Relaxed point defects in PbSr2O4 (Pbam)

Each is one defect in a periodic cell, named by the atoms that it adds and removes. Nearby atoms may have rearranged, and its site needn't be the most stable one. Unless it was free, the lattice is the bulk crystal's, which may come from another functional.

Pb in place of one O atom (O47Pb13Sr24, charge -2), loosely relaxed in r2SCAN:
84
Lattice="6.1681 -10.1309 0 6.1681 10.1309 0 6.1681 0 10.5372" pbc="T T T"
O 5.574 -8.06 0.04
O 6.957 -1.972 0
Pb 11.188 -0.774 0.001
Pb 6.151 0.017 0.002
O 2.192 2.849 0.02
O 6.89 8.097 0.026
Pb 1.232 0.847 0.165
O 4.47 -5.459 1.721
O 4.704 -0.451 1.741
O 7.51 0.535 1.735
O 7.904 5.542 1.722
Sr 5.66 -3.152 1.764
Sr 2.561 -1.968 1.772
Sr 8.685 -1.945 1.848
Sr 9.812 1.813 1.8
Sr 3.767 2.055 1.831
Sr 6.759 3.218 1.756
Sr 6.564 -6.628 1.881
Sr 5.731 6.74 1.89
O 4.613 4.487 2.034
O 7.749 -4.474 2.065
O 10.573 -0.52 2.236
O 8.452 -7.081 3.542
Pb 6.179 0.025 3.487
Pb 12.433 0.053 3.535
O 11.48 2.228 3.53
O 8.473 3.106 3.497
Pb 9.283 5.069 3.518
O 10.091 7.038 3.511
O 7.062 7.927 3.536
Pb 9.26 -5.083 3.599
O 10.065 -3.137 3.594
O 6.963 -1.932 3.55
O 5.436 1.999 3.551
O 4.804 -0.486 5.136
Sr 5.742 -3.234 5.243
O 7.582 0.526 5.23
Sr 9.781 1.825 5.222
Sr 6.674 3.265 5.247
O 10.681 4.597 5.224
O 7.89 5.538 5.229
Sr 9.757 -8.301 5.329
Sr 11.92 -3.238 5.284
Sr 8.866 -1.754 5.259
O 11.03 -0.459 5.337
Sr 12.82 3.237 5.303
Sr 8.805 8.339 5.274
O 10.66 -5.579 5.354
O 7.865 -4.583 5.355
O 13.89 0.522 5.565
Pb 6.16 0.011 6.925
Pb 9.277 -5.044 7.047
O 10.041 -3.062 7.045
O 7.009 -1.953 6.998
O 13.109 -1.984 7.021
Pb 12.388 0.02 7.044
O 5.432 2.025 7.005
O 11.58 1.992 7.019
O 8.487 3.101 6.971
Pb 9.285 5.063 6.957
O 10.091 7.012 6.969
O 8.51 -7.019 7.076
O 16.804 -0.492 8.167
O 7.701 0.56 8.549
O 13.953 -4.52 8.561
O 10.763 4.534 8.587
Sr 12.817 -6.77 8.688
Sr 14.863 -1.896 8.67
Sr 9.837 1.928 8.687
Sr 11.92 6.767 8.674
O 10.673 -5.532 8.797
Sr 11.833 -3.196 8.769
Sr 8.743 -1.8 8.789
O 10.942 -0.475 8.805
Sr 15.966 1.821 8.774
Sr 12.883 3.209 8.78
O 14.056 5.557 8.795
O 13.723 0.527 8.864
Pb 9.278 -5.062 10.524
O 10.039 -3.075 10.522
O 16.383 -2.77 10.508
O 11.559 2.03 10.532
O 14.697 3.083 10.533
Pb 9.258 5.098 10.499

Pb in place of one O atom (O47Pb13Sr24, charge +3, atomic moments summing to 0.8 μB), loosely relaxed in r2SCAN:
84
Lattice="6.1681 -10.1309 0 6.1681 10.1309 0 6.1681 0 10.5372" pbc="T T T"
O 5.592 -8.511 0.049
O 10.183 -2.953 0.004
O 6.95 -1.954 0.014
Pb 6.179 0.021 0.029
O 2.203 3.032 0.026
O 8.536 3.095 0.005
O 6.802 8.481 0.028
Pb 1.416 0.712 0.167
O 4.488 -5.541 1.744
O 7.915 -4.51 1.718
Sr 5.69 -3.201 1.747
Sr 6.748 3.263 1.741
O 4.482 4.563 1.702
O 7.894 5.617 1.746
Sr 6.599 -6.692 1.814
Sr 2.666 -1.944 1.765
Sr 8.669 -1.921 1.838
O 4.727 -0.446 1.77
O 7.561 0.519 1.763
Sr 9.734 1.834 1.801
Sr 3.798 2.049 1.801
Sr 5.737 6.819 1.839
O 10.746 -0.554 2.187
O 8.44 -7.026 3.467
O 10.105 -3.145 3.535
O 6.943 -1.967 3.528
O 13.193 -1.852 3.474
Pb 6.18 0.022 3.496
O 11.618 1.947 3.484
O 5.435 2.021 3.531
O 8.495 3.123 3.507
Pb 9.283 5.08 3.528
O 10.076 7.036 3.514
Pb 9.27 -5.07 3.561
Pb 12.2 -0.042 3.798
O 4.797 -0.472 5.206
O 7.591 0.525 5.218
Sr 6.657 3.265 5.246
O 10.672 4.546 5.249
O 7.877 5.608 5.245
Sr 9.746 -8.291 5.269
O 10.655 -5.592 5.274
O 7.877 -4.553 5.267
Sr 11.892 -3.26 5.308
Sr 5.722 -3.235 5.25
Sr 8.79 -1.833 5.263
O 13.716 0.52 5.312
Sr 9.713 1.862 5.294
Sr 12.836 3.249 5.29
Sr 8.836 8.337 5.288
O 10.9 -0.498 5.426
Pb 6.212 0.032 6.907
O 8.478 -7.018 7.028
Pb 9.275 -5.064 7.025
O 10.075 -3.114 7.031
O 13.118 -1.956 7.001
O 6.991 -1.927 7.026
O 5.409 1.978 7.014
O 11.593 1.996 7.008
O 8.459 3.164 7.021
Pb 9.274 5.083 6.978
O 10.09 6.994 7.018
Pb 12.364 0.023 7.137
O 16.893 -0.543 8.358
O 7.755 0.605 8.587
Sr 12.813 -6.834 8.708
Sr 14.829 -1.928 8.72
Sr 8.814 -1.805 8.733
Sr 15.911 1.854 8.732
Sr 9.875 1.96 8.714
Sr 11.923 6.814 8.697
O 10.676 -5.584 8.798
O 14.07 -4.531 8.834
Sr 11.849 -3.229 8.802
O 10.957 -0.472 8.824
O 13.753 0.522 8.816
Sr 12.875 3.246 8.8
O 10.643 4.564 8.837
O 14.054 5.583 8.792
Pb 9.282 -5.06 10.521
O 10.041 -3.086 10.521
Pb 17.199 -0.675 10.523
O 11.601 2.012 10.535
Pb 9.273 5.095 10.528

Pb in place of one O atom (O47Pb13Sr24, charge -1, atomic moments summing to 0.8 μB), loosely relaxed in r2SCAN:
84
Lattice="6.1681 -10.1309 0 6.1681 10.1309 0 6.1681 0 10.5372" pbc="T T T"
O 5.572 -8.078 0.046
O 6.959 -1.968 0.003
Pb 6.163 0.017 0.01
O 2.184 2.845 0.03
O 6.883 8.146 0.01
Pb 1.231 0.842 0.218
O 4.475 -5.478 1.735
Sr 2.585 -1.943 1.747
O 4.713 -0.443 1.744
O 7.528 0.529 1.738
O 7.903 5.572 1.736
Sr 5.67 -3.153 1.767
Sr 8.693 -1.953 1.847
Sr 9.802 1.804 1.775
Sr 3.776 2.075 1.821
Sr 6.765 3.224 1.758
Sr 6.593 -6.617 1.875
Sr 5.72 6.756 1.864
O 4.624 4.503 2.028
O 7.761 -4.466 2.068
O 10.592 -0.523 2.28
O 8.455 -7.074 3.538
O 6.959 -1.933 3.548
Pb 6.185 0.025 3.494
O 5.442 1.999 3.549
O 11.55 2.115 3.522
O 8.5 3.1 3.49
Pb 9.285 5.075 3.511
O 10.073 7.051 3.505
O 7.046 8.071 3.521
Pb 9.272 -5.077 3.599
O 10.093 -3.131 3.601
Pb 12.311 -0.003 3.638
O 4.797 -0.475 5.142
Sr 5.738 -3.24 5.235
O 7.587 0.524 5.239
Sr 9.75 1.832 5.245
Sr 6.67 3.261 5.243
O 10.686 4.567 5.196
O 7.878 5.562 5.196
Sr 9.756 -8.302 5.315
Sr 11.91 -3.252 5.307
Sr 8.84 -1.78 5.266
Sr 12.84 3.237 5.312
Sr 8.829 8.352 5.279
O 10.667 -5.584 5.352
O 7.87 -4.576 5.352
O 10.979 -0.472 5.383
O 13.811 0.526 5.45
Pb 6.161 0.013 6.922
Pb 9.283 5.062 6.946
Pb 9.281 -5.054 7.045
O 10.055 -3.076 7.045
O 13.117 -1.961 7.006
O 7.003 -1.949 7.001
O 5.43 2.019 7.004
O 11.579 1.985 7.013
O 8.482 3.105 6.963
O 10.094 7.004 6.953
O 8.508 -7.031 7.068
Pb 12.383 0.026 7.081
O 16.808 -0.507 8.173
O 13.951 -4.518 8.537
O 7.687 0.562 8.602
O 10.759 4.528 8.57
Sr 12.823 -6.779 8.688
Sr 14.865 -1.922 8.682
Sr 9.828 1.932 8.701
Sr 11.916 6.763 8.665
O 10.672 -5.542 8.797
Sr 11.839 -3.197 8.774
Sr 8.75 -1.795 8.779
O 10.947 -0.472 8.813
O 13.734 0.524 8.845
Sr 15.968 1.82 8.772
Sr 12.881 3.212 8.78
O 14.061 5.559 8.794
Pb 9.283 -5.06 10.522
O 10.043 -3.08 10.523
O 16.393 -2.792 10.513
Pb 17.326 -0.77 10.513
O 11.575 2.026 10.529
O 14.699 3.093 10.535
Pb 9.262 5.101 10.491

Pb in place of one Sr atom (O48Pb13Sr23, charge +2), loosely relaxed in r2SCAN:
84
Lattice="6.1681 -10.1309 0 6.1681 10.1309 0 6.1681 0 10.5372" pbc="T T T"
Pb 9.222 -5.065 0.002
O 3.927 -3.149 0.005
O 10.036 -3.109 0.044
O 7.01 -1.951 0.006
Pb 0.039 0.005 0.012
O 8.461 3.112 0.005
O 6.998 8.16 0.02
O 5.493 -8.051 0.148
O 2.091 3.096 0.145
Pb 6.643 -6.907 1.756
O 4.713 -5.692 1.754
O 7.704 -4.784 1.755
Sr 5.731 -3.24 1.755
Sr 2.654 -1.863 1.755
Sr 8.819 -1.719 1.756
O 4.785 -0.526 1.756
O 10.977 -0.45 1.757
O 1.393 0.556 1.756
O 7.548 0.559 1.755
Sr 3.57 1.788 1.755
Sr 9.72 1.866 1.756
Sr 6.628 3.211 1.755
O 4.402 4.525 1.755
O 7.96 5.545 1.758
Sr 5.722 6.872 1.756
O 8.261 -7.035 3.365
O 11.662 2.081 3.361
Pb 9.224 -5.065 3.509
O 10.035 -3.109 3.466
O 7.01 -1.953 3.503
O 13.167 -1.97 3.49
Pb 6.168 -0.003 3.514
Pb 12.375 0.005 3.501
O 5.333 1.956 3.513
O 8.461 3.116 3.505
O 10.096 6.984 3.505
Pb 9.263 5.061 3.569
O 10.584 -5.634 5.203
O 7.85 -4.577 5.232
Sr 11.87 -3.237 5.244
O 10.943 -0.439 5.183
O 13.714 0.529 5.241
Sr 9.697 -8.309 5.257
Sr 5.718 -3.22 5.278
Sr 8.795 -1.805 5.261
O 4.776 -0.517 5.277
O 7.556 0.537 5.273
Sr 9.714 1.853 5.261
Sr 6.618 3.217 5.266
Sr 12.774 3.262 5.286
O 10.63 4.539 5.3
O 7.85 5.574 5.279
Sr 8.794 8.285 5.268
O 8.43 -7.031 7.016
Pb 9.237 -5.071 7.004
O 10.069 -3.124 6.995
O 6.977 -1.942 7.044
O 13.145 -1.942 7.003
Pb 6.169 0.014 7.025
Pb 12.335 0.014 7.018
O 5.326 1.956 7.024
O 11.494 1.956 7.024
O 8.43 3.102 7.033
Pb 9.237 5.061 7.04
O 10.069 7.007 7.051
O 10.628 -5.59 8.749
Sr 12.772 -6.868 8.761
O 14.017 -4.576 8.815
Sr 11.886 -3.219 8.769
Sr 8.794 -1.845 8.778
Sr 14.964 -1.807 8.785
O 10.945 -0.517 8.771
O 7.544 0.527 8.808
O 13.723 0.535 8.773
Sr 9.697 1.821 8.791
Sr 15.881 1.852 8.786
Sr 12.786 3.219 8.782
O 10.582 4.498 8.844
O 14.021 5.575 8.767
Sr 11.87 6.892 8.802
O 17.114 -0.44 8.862
Pb 9.26 -5.074 10.483
Pb 12.333 0 10.535
O 11.5 1.959 10.534
